Relaxed structures: Fm-3m Na2S(111) on P63mc PbI2(0001) [4H polytype]

1 cell of Na2S(111) on 1 of PbI2(0001), with [01-1] along [11-20]; the film is strained by −0.2% and −0.2% in the plane and +0.2% along its normal. The learned potential PET-MAD placed the film on the substrate, for up to three pairs of terminations. DFT then relaxed up to 6 Å on each side of the interface, with the rest of the substrate held and the rest of the film rigid, and the same atoms of each slab alone.

The interface (8 I, 10 Na, 4 Pb and 5 S atoms), relaxed in r2SCAN+rVV10:
27
Lattice="4.5697 0 0 -2.2849 3.9575 0 0 0 57.6" pbc="T T F"
I -0.002 2.634 6.701
Pb 2.284 1.314 8.586
I 2.281 3.953 10.463
I 2.285 1.319 13.792
Pb 0 2.638 15.674
I 0 0 17.555
I 0 2.638 20.853
Pb 2.285 1.319 22.735
I 0 0 24.616
I 2.243 1.3 27.909
Pb -0.046 2.617 29.783
I 2.24 3.937 31.675
Na 2.196 1.29 34.164
S -0.09 2.609 35.043
Na 2.193 3.929 36.007
Na -0.099 2.609 37.863
S 2.185 3.929 38.815
Na 2.184 1.291 39.751
Na 2.184 3.929 41.625
S 2.184 1.291 42.562
Na -0.101 2.61 43.499
Na 2.184 1.291 45.373
S -0.101 2.61 46.31
Na 2.184 3.922 47.243
Na -0.101 2.622 49.097
S 2.186 3.937 50.076
Na 2.186 1.295 50.933

The strained slab of Fm-3m Na2S(111) alone (10 Na and 5 S atoms), relaxed in r2SCAN+rVV10:
15
Lattice="4.5697 0 0 -2.2849 3.9575 0 0 0 30.24" pbc="T T F"
Na 2.168 1.294 6.763
S -0.117 2.614 7.615
Na 2.166 3.933 8.593
Na -0.12 2.606 10.433
S 2.164 3.927 11.373
Na 2.161 1.293 12.296
Na 2.161 3.931 14.17
S 2.161 1.293 15.107
Na -0.124 2.612 16.044
Na 2.161 1.293 17.918
S -0.124 2.612 18.855
Na 2.161 3.924 19.788
Na -0.124 2.624 21.642
S 2.164 3.938 22.62
Na 2.164 1.297 23.477
